Relaxed structures: CoSr on amorphous HfO2

The learned potential PET-MAD made the oxide and the electrode by melting and quenching. DFT then relaxed the atoms toward forces of 0.1 eV/Å.

A periodic stack of oxide and electrode (Co18Hf42O84Sr18), relaxed in r2SCAN:
162
Lattice="10.5 0 0 0 10.5 0 0 0 24.4256" pbc="T T T"
O 8.676 2.866 0.244
Hf 3.706 5.548 0.208
Hf 5.243 10.447 0.383
O 1.047 1.956 0.888
O 6.867 8.894 0.996
Hf 6.739 6.814 1.079
O 10.481 7.647 1.069
O 8.824 0.528 1.587
O 0.451 4.374 1.57
O 2.639 6.645 1.6
O 1.688 9.864 1.647
O 3.254 4.047 1.671
O 5.246 5.641 1.698
O 4.457 9.235 1.812
Hf 10.233 9.491 1.934
O 5.894 0.845 2.226
O 8.524 6.324 2.226
Hf 0.052 6.11 2.378
Hf 1.784 2.988 2.454
Hf 2.856 8.496 2.638
Hf 6.727 9.481 3.011
O 6.408 7.428 3.2
Hf 8.931 1.685 3.274
Hf 4.023 5.159 3.281
O 8.746 8.772 3.253
O 2.808 1.567 3.525
O 0.919 7.675 3.455
O 10.354 0.156 3.719
O 5.167 3.453 3.73
Hf 4.807 1.45 3.806
O 0.211 2.7 3.768
O 3.809 7.17 3.961
O 7.94 3.219 4.138
O 2.248 4.511 4.06
O 7.725 0.444 4.231
O 9.821 5.477 4.247
Hf 8.338 6.944 4.235
O 5.195 9.987 4.395
O 2.367 9.566 4.476
Hf 1.333 0.95 5.052
Hf 5.444 7.213 5.157
O 7.2 8.571 5.228
O 7.019 5.835 5.305
Hf 9.563 3.735 5.412
O 4.59 5.239 5.394
Hf 1.259 8.136 5.403
Hf 9.051 9.83 5.436
Hf 6.278 3.835 5.511
O 9.713 7.837 5.621
O 5.632 1.744 5.704
O 9.799 1.64 5.76
O 2.329 2.39 6.14
Hf 2.404 4.477 6.107
O 0.535 9.908 6.221
Hf 6.005 10.193 6.3
O 2.067 6.65 6.499
O 8.04 3.761 6.748
O 0.5 4.372 6.657
O 5.044 8.364 6.686
O 7.884 10.336 7.016
Sr 8.877 1.738 8.097
Sr 3.7 1.835 8.242
Sr 0.081 6.233 8.225
Sr 3.658 7.527 8.417
Sr 7.102 4.963 9.277
Sr 7.453 8.869 10.046
Sr 0.597 9.44 10.706
Co 9.296 6.601 11.007
Co 0.972 6.446 11.168
Sr 0.663 3.376 11.352
Sr 4.14 5.133 11.48
Co 8.126 5.008 12.031
Co 6.689 6.852 12.095
Sr 4.269 9.125 12.196
Sr 7.881 1.956 12.373
Co 9.213 7.838 12.843
Co 10.123 5.474 13.049
Co 0.878 7.646 13.051
Co 1.944 5.672 13.155
Co 6.256 4.917 13.516
Co 7.91 6.44 13.943
Co 5.331 6.96 13.949
Co 3.043 7.368 14.035
Co 2.039 3.789 14.245
Co 8.484 4.27 14.181
Co 10.341 3.177 14.275
Sr 4.611 2.215 14.451
Co 3.889 5.256 14.462
Sr 0.87 10.381 14.486
Sr 7.377 9.002 15.292
Sr 0.391 5.974 15.79
Co 1.247 2.48 15.885
Co 3.092 3.972 16.247
Sr 6.237 5.41 16.465
Sr 8.729 2.434 16.675
Sr 3.754 8.105 16.739
O 5.658 1.438 17.199
O 8.324 0.014 17.569
O 5.948 8.862 17.836
Hf 4.198 2.659 17.881
O 10.381 4.827 17.973
Hf 1.178 3.212 18.189
O 2.925 4.405 18.275
O 7.595 6.433 18.278
O 4.851 6.576 18.351
Hf 6.5 0.153 18.468
Hf 10.096 10.39 18.567
O 10.102 1.932 18.823
O 2.74 1.817 18.974
O 5.427 3.911 19.107
O 1.542 9.867 19.109
Hf 9.249 5.852 19.2
O 9.791 8.339 19.336
Hf 6.34 7.534 19.408
Hf 3.957 5.405 19.699
O 7.245 1.497 19.864
O 8.573 4 19.879
O 4.93 0.285 19.987
Hf 1.294 8.011 20.002
Hf 2.976 0.29 20.273
O 2.233 6.239 20.26
O 7.076 9.358 20.268
Hf 6.762 3.335 20.445
O 0.955 3.376 20.503
O 9.68 0.204 20.573
O 7.928 6.92 20.823
O 3.053 8.795 20.821
Hf 9.766 2.298 20.898
O 10.351 6.123 20.912
O 5.015 6.916 20.934
O 3.456 4.186 21.341
Hf 8.939 8.781 21.289
Hf 6.461 0.438 21.664
Hf 1.413 4.937 21.712
O 0.504 8.615 21.724
O 5.461 2.3 21.821
O 6.995 4.578 21.997
O 2.559 1.101 22.063
O 7.978 2.116 22.144
O 9.801 3.971 22.298
Hf 8.717 5.79 22.439
Hf 4.039 7.97 22.453
O 8.02 10.028 22.614
Hf 3.7 2.744 22.757
O 5.17 9.7 22.808
O 0.023 1.624 22.994
O 2.592 6.514 23.02
O 9.116 7.659 23.038
O 2.064 3.807 23.454
Hf 6.904 3.423 23.639
O 0.205 5.706 23.557
Hf 0.688 7.735 23.595
O 2.423 9.02 23.593
Hf 8.801 0.848 23.93
Hf 1.715 0.4 23.99
O 6.628 1.244 24.02
O 4.922 3.888 23.954
O 5.059 6.992 23.998
Hf 0.084 3.52 24.157
O 7.607 5.404 24.229
O 10.349 9.886 24.262
O 3.658 1.153 24.39

A periodic stack of oxide and electrode (Co18Hf42O84Sr18), relaxed in r2SCAN:
162
Lattice="10.5 0 0 0 10.5 0 0 0 24.5622" pbc="T T T"
O 6.473 9.084 0.129
Hf 7.288 0.413 0.172
Hf 5.163 3.394 0.244
O 9.097 8.128 0.166
O 4.394 1.337 0.289
O 7.014 2.32 0.747
O 0.88 5.922 0.817
Hf 2.485 7.504 0.817
O 3.701 9.258 0.915
O 8.912 0.092 1.321
O 2.202 0.894 1.831
O 9.611 3.503 1.777
O 6.794 7.117 1.773
Hf 0.036 1.458 1.926
O 4.061 3.17 1.94
O 6.187 4.452 1.911
Hf 5.345 8.612 1.902
Hf 9.768 8.673 2.032
O 6.101 0.048 2.155
O 3.923 7.075 2.212
O 1.288 8.258 2.213
Hf 4.102 1.195 2.357
Hf 7.589 3.238 2.608
Hf 0.129 5.082 2.575
Hf 4.297 5.094 2.578
O 9.356 6.666 2.557
O 2.205 4.838 2.975
O 0.168 10.314 3.097
O 8.752 1.663 3.478
O 8.394 8.849 3.5
O 0.704 2.539 3.641
Hf 7.51 6.829 3.704
O 3.844 9.966 3.678
O 6.164 2.037 3.78
Hf 7.409 0.16 3.862
O 8.221 4.749 3.891
O 5.976 8.38 3.908
Hf 1.848 9.342 3.924
O 3.401 2.154 4.219
O 5.666 5.707 4.206
O 0.442 7.856 4.527
Hf 2.093 3.637 4.748
O 0.342 5.114 4.76
Hf 10.298 1.526 5.201
O 2.854 8.12 5.339
O 6.243 0.058 5.498
O 8.798 0.078 5.519
Hf 4.833 1.628 5.47
O 8.484 7.067 5.548
Hf 4.744 8.915 5.471
O 0.946 10.306 5.501
O 2.995 5.24 5.797
Hf 8.848 4.775 5.886
Hf 1.391 6.622 5.873
Hf 9.674 8.763 5.861
Hf 5.118 5.284 6.068
O 1.259 2.59 6.221
O 9.043 2.828 6.229
O 3.976 0.073 6.482
O 4.994 3.24 6.495
O 5.295 7.317 6.557
O 7.07 5.052 6.718
O 0.578 8.002 7.105
Sr 7.681 1.075 7.472
Sr 1.995 9.937 7.691
Sr 7.247 7.126 8.033
Sr 0.553 3.357 8.52
Sr 2.763 6.359 10.357
Sr 5.509 3.505 10.539
Sr 9.511 10.498 10.569
Co 1.518 3.79 11.436
Sr 9.481 6.459 11.81
Sr 6.156 8.574 11.838
Sr 2.732 0.933 11.972
Co 10.244 2.834 12.107
Co 8.038 2.893 12.052
Co 4.909 5.534 12.59
Co 7.813 0.85 12.726
Co 3.088 4.428 12.711
Co 6.97 4.721 12.907
Co 0.543 9.317 13.03
Co 10.405 0.865 13.167
Co 9.141 4.359 13.454
Co 0.909 4.705 13.56
Co 8.774 9.637 13.677
Co 1.259 2.575 13.802
Sr 2.684 7.233 13.99
Co 6.063 6.584 14.104
Co 7.871 7.722 14.385
Co 10.195 7.934 14.425
Sr 5.119 3.279 14.637
Sr 8.761 2.248 15.042
Co 9.938 5.887 14.959
Co 7.795 5.371 15.121
Sr 6.052 10.061 15.176
Sr 1.295 0.098 15.779
Sr 1.465 4.526 16.612
Sr 5.576 6.601 16.898
Sr 8.872 8.353 17.029
O 8.842 2.474 17.431
Hf 8.311 4.742 17.533
O 1.426 2.255 17.706
O 6.59 10.124 17.668
O 5.073 2.519 17.985
Hf 7.035 1.727 18.169
Hf 3.256 1.781 18.308
O 0.083 0.015 18.439
O 7.595 6.546 18.49
O 10.122 4.325 18.628
O 4.629 5.259 18.61
O 4.52 7.916 18.614
O 1.95 5.817 18.711
O 3.449 10.441 18.724
Hf 10.259 2.082 18.898
O 7.085 3.732 18.866
O 10.112 7.504 19.01
Hf 5.273 9.703 19.096
Hf 3.502 6.587 19.684
O 8.531 1.316 19.771
Hf 5.228 3.807 19.772
Hf 0.282 5.789 19.814
O 5.985 0.999 19.935
Hf 0.231 9.2 19.885
O 3.449 2.67 20.077
O 1.91 8.082 20.263
Hf 7.619 7.201 20.402
O 0.666 2.356 20.711
O 6.173 8.768 20.669
O 8.916 8.866 20.779
O 8.931 5.681 20.931
O 3.847 4.919 21.012
O 6.325 5.809 21.22
Hf 7.339 1.391 21.434
O 1.3 5.157 21.431
O 6.332 3.139 21.511
O 4.051 7.451 21.593
Hf 2.421 3.372 21.753
O 0.552 9.975 21.806
O 8.759 2.765 22.218
Hf 7.759 4.532 22.175
Hf 2.225 8.291 22.28
O 0.255 7.364 22.409
Hf 0.057 1.669 22.642
O 7.613 7.851 22.628
Hf 5.517 8.91 22.649
O 2.229 1.552 22.689
O 6.301 0.326 22.815
Hf 4.538 5.703 22.807
Hf 9.455 8.874 22.799
O 3.65 9.693 22.789
O 8.805 0.356 23.072
O 0.715 3.572 23.22
O 3.826 3.796 23.273
Hf 0.437 5.538 23.421
O 2.578 6.57 23.482
O 6.358 4.896 23.714
O 8.879 5.498 23.694
O 5.345 7.235 23.858
O 1.539 8.986 24.158
Hf 2.603 0.349 24.309
Hf 7.37 6.857 24.416
O 0.545 1.127 24.551

A periodic stack of oxide and electrode (Co18Hf42O84Sr18), relaxed in r2SCAN:
162
Lattice="10.5 0 0 0 10.5 0 0 0 24.1674" pbc="T T T"
O 1.81 8.422 0.04
Hf 3.19 6.915 0.091
O 6.647 1.289 0.237
O 1.369 1.15 0.273
Hf 2.921 10.207 0.282
O 7.131 7.943 0.7
Hf 6.146 9.713 0.705
O 3.216 3.101 0.918
O 10.021 6.929 0.908
O 7.751 5.372 1.286
O 8.79 2.373 1.411
O 4.652 6.236 1.485
O 4.382 0.47 1.603
O 0.357 3.712 1.585
O 5.503 3.137 1.699
Hf 0.077 1.377 1.91
O 2.178 6.601 1.905
Hf 0.729 8.171 1.859
O 10.136 9.905 1.963
O 2.448 9.479 2.223
Hf 6.933 1.884 2.287
O 7.379 10.412 2.267
Hf 6.561 6.823 2.389
O 5.434 8.67 2.459
Hf 9.166 4.374 2.593
Hf 3.793 2.372 2.822
O 1.776 1.682 2.879
O 8.067 7.97 3.226
Hf 3.527 6.032 3.32
Hf 4.094 9.709 3.474
O 7.74 3.177 3.639
O 5.538 1.431 3.659
O 7.735 5.615 3.736
Hf 8.741 9.82 3.708
O 10.269 5.5 3.809
O 4.054 4.086 3.905
O 0.225 8.125 3.884
O 10.001 0.973 3.987
O 5.414 6.446 4.162
O 3.278 7.964 4.256
O 3.425 0.968 4.522
Hf 8.991 6.993 4.781
Hf 1.322 1.266 4.911
O 1.908 3.183 4.995
O 2.24 5.762 4.967
O 7.677 0.533 5.082
Hf 8.715 2.376 5.306
Hf 6.748 4.904 5.337
Hf 1.526 7.916 5.446
Hf 0.396 4.536 5.501
O 5.08 9.522 5.466
Hf 5.45 1.291 5.688
O 1.611 9.921 5.809
O 6.647 2.931 6.032
O 8.776 4.433 6.002
Hf 4.74 7.41 6.025
Hf 3.347 4.083 6.078
O 7.374 6.742 6.12
O 10.47 2.219 6.332
O 0.053 6.665 6.285
O 4.971 5.331 6.484
O 4.12 2.349 6.8
Sr 7.394 9.322 6.938
O 2.984 7.676 6.955
O 1.783 4.422 7.277
Sr 3.297 10.073 7.727
Sr 8.518 6.006 8.392
Sr 1.528 6.383 8.635
Sr 0.57 2.655 8.751
Sr 5.843 3.033 8.918
Sr 5.383 7.443 10.098
Co 9.88 4.596 10.628
Sr 8.25 0.143 10.691
Co 8.12 3.376 10.942
Co 7.414 5.524 11.171
Co 8.221 7.644 11.336
Sr 1.193 9.02 11.675
Co 5.947 3.941 11.978
Sr 2.731 4.988 12.057
Co 9.593 5.963 12.217
Sr 4.629 0.698 12.411
Co 6.528 8.695 12.608
Co 7.312 2.287 12.797
Co 5.606 6.092 12.83
Co 4.385 7.926 12.896
Sr 10.278 2.669 13.105
Co 8.004 4.437 13.138
Co 8.681 8.706 13.311
Co 7.637 6.672 13.351
Co 7.714 0.247 13.473
Co 10.473 7.321 13.603
Co 10.035 10.293 13.943
Co 2.969 9.016 14.047
Co 0.909 8.874 14.772
Sr 5.856 3.938 15.106
Sr 2.728 6.584 15.446
Sr 5.818 8.467 15.442
Sr 2.361 0.81 15.805
Sr 9.292 6.291 15.899
Sr 8.744 0.168 16.483
O 1.155 6.523 17.241
O 4.412 4.42 17.397
O 4.107 7.685 17.403
O 0.753 0.075 17.601
O 6.735 6.343 17.729
O 9.126 8.422 17.723
O 6.251 9.416 17.769
Hf 0.711 8.458 17.858
O 3.949 0.909 18.046
O 1.335 3.265 18.008
O 9.52 4.936 18.15
O 6.712 2.93 18.154
Hf 4.658 6.101 18.526
Hf 4.68 2.743 18.589
Hf 4.327 9.384 18.641
O 9.124 1.556 18.682
Hf 0.997 5.131 18.667
Hf 0.576 1.62 18.776
Hf 7.65 4.784 18.753
Hf 7.451 8.157 18.847
O 2.311 8.887 19.147
O 2.929 5.675 19.563
O 0.336 7.318 19.645
O 5.396 7.804 19.783
Hf 7.488 1.735 19.855
O 5.697 4.914 19.867
O 8.064 6.459 20.037
O 3.398 3.084 20.112
O 7.73 9.714 20.115
O 5.496 1.717 20.252
O 7.859 3.647 20.446
O 1.461 1.265 20.48
O 0.743 4.796 20.728
O 4.283 9.909 20.659
Hf 1.628 8.458 21.127
Hf 3.552 1.264 21.226
Hf 9.882 6.288 21.18
O 0.008 9.77 21.338
Hf 2.812 4.615 21.382
O 8.296 1.341 21.617
Hf 6.616 4.905 21.729
Hf 5.163 8.345 21.85
O 3.299 7.41 22.031
Hf 8.515 9.703 21.984
Hf 0.627 0.975 22.408
O 2.267 2.76 22.364
O 4.623 4.294 22.432
O 6.171 6.711 22.425
O 8.988 7.819 22.393
O 2.302 10.268 22.396
O 8.628 5.273 22.545
O 6.602 9.53 22.783
O 4.283 1.172 23.108
O 10.283 2.802 23.125
O 6.843 3.446 23.138
O 2.227 5.287 23.409
O 9.397 0.33 23.526
Hf 8.394 2.191 23.47
Hf 5.037 2.83 23.921
Hf 8.423 6.67 24.009
O 4.415 8.765 23.971
Hf 1.506 3.551 24.144

A periodic stack of oxide and electrode (Co18Hf42O84Sr18), relaxed in r2SCAN:
162
Lattice="10.5 0 0 0 10.5 0 0 0 23.5259" pbc="T T T"
O 4.891 0.118 0.028
Hf 8.276 6.664 0.065
O 9.49 8.557 0.135
Hf 3.4 1.609 0.218
O 1.421 1.054 0.668
Hf 3.595 7.14 0.66
O 4.833 5.45 0.809
O 6.068 2.448 1.024
O 2.12 5.839 1.12
O 9.293 2.824 1.184
O 7.374 5.085 1.183
O 9.896 5.972 1.191
O 2.976 9.005 1.222
O 7.326 9.889 1.151
O 5.387 7.786 1.492
Hf 7.816 1.45 1.629
O 3.423 3.175 1.676
Hf 5.256 9.761 1.756
O 0.634 9.403 1.964
O 3.782 0.837 2.156
Hf 9.124 9.063 2.171
Hf 9.229 4.415 2.379
O 7.881 7.47 2.38
Hf 5.995 6.041 2.517
O 0.773 4.179 2.8
Hf 2.805 4.776 2.768
Hf 5.069 2.431 2.938
O 6.235 0.585 3.004
O 3.626 6.652 3.004
Hf 2.263 10.136 3.045
O 8.909 0.383 3.084
O 7.328 2.844 3.116
O 4.985 4.417 3.393
O 4.347 9.489 3.638
O 7.941 5.254 3.826
O 1.545 1.192 3.955
O 9.659 8.579 4.135
O 5.874 7.015 4.322
Hf 0.75 3.006 4.503
O 2.057 8.673 4.561
Hf 8.022 7.167 4.662
Hf 8.238 2.908 4.84
O 2.422 4.28 4.757
Hf 3.997 7.776 4.78
O 4.799 1.787 4.884
Hf 5.748 0.006 4.977
Hf 9.033 10.397 5.129
O 7.379 9.138 5.24
O 9.848 1.748 5.477
O 7.409 1.133 5.6
O 9.738 6.576 5.695
Hf 0.584 8.034 5.837
Sr 5.364 4.894 6
O 3.466 6.463 6.133
O 4.72 9.231 6.197
O 0.171 4.086 6.268
O 7.597 3.868 6.39
O 7.358 6.512 6.428
O 10.229 9.618 6.562
Hf 1.983 5.07 6.749
Hf 8.87 5.217 7.15
O 1.252 7.022 7.423
Sr 3.547 1.001 7.535
Sr 0.195 2.126 7.94
Sr 6.724 8.286 7.873
Sr 6.817 2.375 8.058
Co 3.207 3.931 8.479
Sr 3.421 7.145 8.934
Co 5.321 4.746 9.139
Co 7.461 5.548 9.219
Sr 10.337 7.222 9.521
Co 9.217 4.116 9.683
Co 1.357 4.391 9.786
Co 2.399 2.345 10.084
Co 4.567 2.831 10.089
Sr 8.388 1.024 10.678
Co 6.869 3.719 10.664
Co 3.628 4.881 10.761
Co 0.27 2.751 11.028
Co 5.865 5.877 10.958
Co 8.342 5.566 11.275
Co 1.853 5.963 11.429
Sr 1.512 10.188 11.399
Co 10.459 4.981 11.514
Sr 5.022 0.644 11.898
Co 8.786 3.482 12.133
Co 5.082 3.896 12.187
Sr 7.692 8.035 12.303
Co 6.937 4.948 12.847
Co 6.821 2.689 12.979
Sr 2.272 3.322 13.105
Sr 4.167 6.86 13.072
Sr 9.451 1.368 14.008
Sr 9.371 5.196 14.539
Sr 5.683 3.958 15.448
Sr 2.683 9.575 15.59
Sr 6.449 0.036 15.826
O 8.719 1.091 16.364
O 8.177 4.231 16.695
O 0.719 8.981 16.81
O 3.538 3.789 17.141
Hf 10.487 0.414 17.208
O 6.024 2.128 17.237
O 1.229 5.614 17.293
O 3.427 7.713 17.266
O 5.673 5.608 17.454
O 3.964 0.103 17.554
Hf 8.027 2.467 17.726
O 6.308 8.918 17.681
Hf 3.683 5.749 17.827
O 8.848 7.109 17.816
Hf 0.357 7.342 17.842
Hf 4.122 2.123 18.077
Hf 7.51 5.513 18.113
O 9.128 9.814 18.294
O 10.017 2.229 18.355
Hf 1.061 3.827 18.419
Hf 4.46 8.886 18.541
Hf 7.731 8.609 19.043
O 0.931 0.201 19.132
O 7.617 1.255 19.414
O 2.369 2.481 19.44
O 7.662 3.933 19.355
O 2.607 5.062 19.444
O 4.889 3.198 19.636
O 10.23 4.673 19.602
O 4.333 6.866 19.574
O 1.02 7.499 19.641
O 7.332 6.695 19.785
Hf 9.6 0.598 20.01
O 5.877 8.795 20.219
O 3.139 9.15 20.203
O 4.388 0.818 20.339
Hf 2.213 0.632 20.583
Hf 6.253 2.039 20.679
Hf 2.578 7.073 20.73
O 8.659 9.411 20.753
Hf 3.334 3.777 21.016
O 9.636 2.314 21.119
Hf 8.968 4.331 21.126
Hf 5.895 6.77 21.208
O 4.903 5.055 21.583
Hf 4.743 9.77 21.686
O 0.434 0.167 21.761
O 6.553 0.354 21.788
O 2.3 5.351 21.895
O 2.12 2.356 22.04
O 7.308 3.107 21.963
O 9.565 6.268 22.056
O 7.249 5.516 22.215
O 4.253 7.716 22.228
O 4.602 2.721 22.393
O 2.841 10.346 22.416
O 6.941 7.998 22.636
Hf 8.008 9.733 22.618
O 10.449 4.027 22.681
O 1.653 7.702 22.662
Hf 0.024 2.052 23.001
Hf 0.735 5.805 23.147
Hf 5.974 4.118 23.221
O 9.015 0.754 23.508
Hf 1.191 9.525 23.487

A periodic stack of oxide and electrode (Co18Hf42O84Sr18), relaxed in r2SCAN:
162
Lattice="10.5 0 0 0 10.5 0 0 0 24.6468" pbc="T T T"
Hf 4.885 10.058 0.025
O 8.326 5.293 0.057
O 1.431 3.267 0.169
Hf 1.761 1.325 0.418
Hf 8.106 0.986 0.489
Hf 0.266 8.521 0.773
O 9.763 2.063 1.086
O 9.179 9.806 1.22
O 1.52 10.026 1.196
O 6.649 2.444 1.258
O 7.41 7.467 1.295
O 6.592 10.334 1.49
O 2.505 5.531 1.597
O 10.24 4.675 1.842
O 6.354 4.969 1.801
O 4.194 9.462 1.793
O 9.862 7.163 2.029
Hf 8.355 5.697 2.102
O 1.495 1.784 2.457
O 1.62 7.971 2.461
Hf 8.298 8.655 2.807
Hf 10.292 2.882 2.953
Hf 1.164 6.041 3.008
Hf 6.275 3.388 3.08
Hf 2.521 9.667 3.059
O 3.885 0.967 3.277
O 8.349 3.961 3.303
Hf 5.496 10.299 3.267
O 7.83 6.739 3.758
O 4.386 3.557 3.908
O 1.303 3.893 3.873
O 9.757 9.275 3.93
O 6.532 1.55 4.064
Hf 2.699 2.375 4.097
O 6.928 9.232 4.215
O 9.463 1.687 4.341
O 4.036 8.95 4.287
O 10.215 6.04 4.639
O 1.715 0.292 4.672
O 2.217 6.692 4.694
O 6.614 4.22 5.008
Hf 8.382 5.377 5.247
Hf 10.311 0.078 5.359
Hf 7.725 2.06 5.724
Hf 3.884 7.428 5.739
O 3.202 2.582 6.02
Hf 4.837 3.761 5.981
O 8.191 0.161 6.24
O 8.934 3.666 6.243
Hf 0.735 7.065 6.153
Hf 7.346 8.659 6.26
O 4.391 5.607 6.427
O 10.353 8.841 6.541
O 8.075 6.823 6.569
O 5.483 8.382 6.694
O 6.123 2.485 6.932
O 0.163 1.417 6.974
O 2.512 7.706 7.066
O 0.346 5.583 7.386
Sr 2.572 0.942 7.693
Hf 10.397 3.349 7.857
Sr 9.509 10.296 8.549
Sr 2.431 5.762 8.877
Sr 8.901 6.335 8.932
Sr 5.139 8.552 9.293
Sr 6.193 2.573 9.448
Co 9.299 3.472 9.868
Co 1.308 3.369 10.167
Co 1.585 0.353 10.332
Co 3.069 2.122 10.346
Co 10.465 1.683 10.472
Co 2.036 8.779 10.72
Co 3.746 0.042 10.78
Co 0.119 5.04 10.972
Co 0.564 7.157 11.056
Sr 9.504 9.622 11.975
Sr 7.185 6.4 12.389
Co 3.637 8.886 12.376
Sr 5.941 0.284 12.738
Sr 2.881 5.691 12.705
Sr 9.202 3.166 12.759
Co 1.46 8.29 12.846
Co 10.327 6.337 13.004
Sr 2.149 0.967 13.137
Co 4.965 8.109 13.991
Co 9.254 8.046 14.172
Co 7.103 8.418 14.323
Co 0.93 7.213 14.742
Co 2.817 8.755 14.695
Co 0.512 9.384 14.839
Sr 5.497 3.811 15.519
Sr 0.682 3.49 15.93
Sr 8.572 10.466 16.023
Sr 8.908 6.491 16.406
Sr 5.15 9.844 16.406
O 7.254 4.77 16.598
Hf 1.55 10.309 16.753
O 1.931 1.761 17.079
Sr 3.052 6.779 17.228
O 9.545 4.298 18.038
Hf 3.095 2.982 18.249
O 5.351 3.191 18.163
O 0.716 6.64 18.3
O 6.981 10.164 18.338
O 10.184 10.264 18.252
O 4.094 0.748 18.428
O 7.73 2.086 18.447
Hf 7.526 4.139 18.374
O 8.726 7.899 18.427
O 2.006 9.003 18.402
O 4.919 8.309 18.504
Hf 0.665 4.807 19.035
O 3.045 4.947 19.074
Hf 0.095 8.359 19.066
Hf 8.672 0.524 19.337
Hf 5.757 1.526 19.304
O 6.99 5.986 19.329
Hf 6.888 8.199 19.256
Hf 3.665 9.551 19.549
O 1.682 3.076 19.935
O 8.235 9.386 20.526
O 7.99 3.904 20.596
O 5.337 10.142 20.581
O 9.83 1.456 20.738
O 4.573 2.496 20.698
O 2.3 0.266 20.848
O 7.211 1.243 20.837
Hf 2.949 4.81 21.06
O 1.073 5.58 21.057
O 4.81 5.652 21.121
O 3.301 8.198 21.075
O 0.495 8.359 21.095
Hf 6.855 5.447 21.29
O 6.366 7.769 21.263
Hf 1.161 1.904 21.502
Hf 6.854 9.959 21.938
Hf 8.37 2.463 21.992
O 8.564 6.248 22.167
Hf 2.004 9.316 22.305
O 2.672 3.221 22.415
Hf 0.013 6.794 22.444
Hf 4.631 7.334 22.423
O 6.35 3.523 22.505
O 10.272 3.078 22.594
Hf 4.611 2.437 22.701
O 3.153 6.043 22.934
O 8.245 0.495 23.194
O 1.222 0.579 23.206
O 5.668 0.786 23.152
O 6.079 6.01 23.406
O 3.717 8.985 23.449
O 6.264 8.76 23.619
O 1.262 8.053 23.676
O 9.402 8.01 23.84
O 0.611 5.473 23.855
O 8.171 2.919 24.014
Hf 7.615 7.245 24.016
O 4.472 3.831 24.33
O 3.647 1.2 24.548
Hf 9.989 3.889 24.469
Hf 2.63 4.833 24.46
Hf 6.496 4.118 24.573
